Relaxed structures: Pca21 ZrO2(100) on P21 HfZrO4(001) [ferroelectric hafnia (100)]

1 cell of ZrO2(100) on 1 of HfZrO4(001), with [010] along [100]; the film is strained by −0.5% and −0.5% in the plane and +0.5% along its normal. The learned potential PET-MAD placed the film on the substrate, for up to three pairs of terminations. DFT then relaxed up to 6 Å on each side of the interface, with the rest of the substrate held and the rest of the film rigid, and the same atoms of each slab alone.

The strained slab of Pca21 ZrO2(100) alone (28 O and 14 Zr atoms), relaxed in r2SCAN+rVV10:
42
Lattice="5.0394 0 0 0 5.0603 0 0 0 32" pbc="T T F"
O 5.005 1.233 6.987
O 2.539 3.929 7.175
Zr 3.816 2.511 7.931
Zr 1.212 0.045 8.097
O 2.303 1.592 8.801
O 4.932 3.783 9.055
O 4.92 1.262 9.592
O 2.27 4.206 9.929
Zr 1.196 2.521 10.544
Zr 3.846 0.011 10.838
O 2.841 1.765 11.431
O 0.168 3.791 11.852
O 0.182 1.266 12.173
O 2.866 4.347 12.648
Zr 3.858 2.515 13.187
Zr 1.163 5.046 13.514
O 2.152 1.822 14.053
O 4.833 3.787 14.58
O 4.833 1.258 14.771
O 2.152 4.352 15.299
Zr 1.163 2.515 15.837
Zr 3.858 5.045 16.166
O 2.867 1.818 16.704
O 0.185 3.786 17.23
O 0.188 1.255 17.421
O 2.866 4.347 17.949
Zr 3.858 2.515 18.487
Zr 1.163 5.046 18.815
O 2.152 1.822 19.354
O 4.843 3.797 19.826
O 4.849 1.266 20.145
O 2.183 4.297 20.568
Zr 1.174 2.543 21.162
Zr 3.827 5.055 21.455
O 2.75 1.676 22.078
O 0.109 3.804 22.408
O 0.096 1.268 22.938
O 2.726 4.131 23.201
Zr 3.81 2.579 23.901
Zr 1.207 5.051 24.062
O 2.489 1.399 24.837
O 0.018 3.775 25.017

The interface (8 Hf, 60 O and 22 Zr atoms), relaxed in r2SCAN+rVV10:
90
Lattice="5.0394 0 0 0 5.0603 0 0 0 53.76" pbc="T T F"
O 0.007 1.216 7.359
O 2.485 3.902 7.549
Hf 1.207 2.496 8.289
Hf 3.809 0.032 8.471
O 2.71 1.572 9.155
O 0.101 3.769 9.397
O 0.096 1.246 9.943
O 2.776 4.206 10.284
Zr 3.832 2.51 10.899
Zr 1.189 0.005 11.191
O 2.172 1.769 11.78
O 4.861 3.786 12.214
O 4.843 1.26 12.518
O 2.172 4.335 12.997
Hf 1.163 2.516 13.519
Hf 3.87 5.046 13.854
O 2.861 1.805 14.376
O 0.201 3.782 14.902
O 0.192 1.254 15.071
O 2.894 4.362 15.614
Zr 3.859 2.51 16.145
Zr 1.175 5.04 16.475
O 2.14 1.832 17.005
O 4.842 3.784 17.548
O 4.833 1.252 17.718
O 2.173 4.335 18.244
Hf 1.164 2.516 18.765
Hf 3.871 5.046 19.101
O 2.862 1.805 19.623
O 0.202 3.782 20.148
O 0.193 1.254 20.318
O 2.895 4.362 20.861
Zr 3.86 2.51 21.392
Zr 1.176 5.04 21.722
O 2.141 1.832 22.252
O 4.842 3.783 22.791
O 4.833 1.25 22.968
O 2.172 4.337 23.493
Hf 1.164 2.517 24.014
Hf 3.866 5.047 24.351
O 2.86 1.807 24.872
O 0.197 3.783 25.396
O 0.191 1.255 25.576
O 2.886 4.361 26.117
Zr 3.859 2.511 26.643
Zr 1.169 5.043 26.974
O 2.15 1.831 27.507
O 4.837 3.783 28.04
O 4.834 1.252 28.222
O 2.152 4.36 28.758
Zr 1.163 2.514 29.288
Zr 3.861 5.044 29.617
O 2.873 1.829 30.149
O 0.19 3.784 30.683
O 0.19 1.254 30.869
O 2.872 4.358 31.401
Zr 3.858 2.514 31.932
Zr 1.164 5.043 32.262
O 2.153 1.824 32.796
O 4.834 3.785 33.326
O 4.835 1.255 33.515
O 2.155 4.349 34.04
Zr 1.163 2.516 34.578
Zr 3.858 5.048 34.906
O 2.869 1.823 35.444
O 0.189 3.788 35.972
O 0.189 1.259 36.162
O 2.869 4.353 36.69
Zr 3.858 2.517 37.228
Zr 1.164 5.047 37.557
O 2.154 1.82 38.095
O 4.836 3.787 38.622
O 4.833 1.256 38.813
O 2.155 4.349 39.34
Zr 1.163 2.516 39.879
Zr 3.858 5.048 40.206
O 2.869 1.823 40.745
O 0.178 3.799 41.218
O 0.172 1.267 41.536
O 2.838 4.298 41.96
Zr 3.847 2.545 42.553
Zr 1.195 5.056 42.846
O 2.271 1.678 43.469
O 4.913 3.806 43.8
O 4.925 1.269 44.329
O 2.295 4.133 44.592
Zr 1.211 2.581 45.293
Zr 3.814 5.052 45.453
O 2.533 1.4 46.228
O 5.003 3.776 46.408
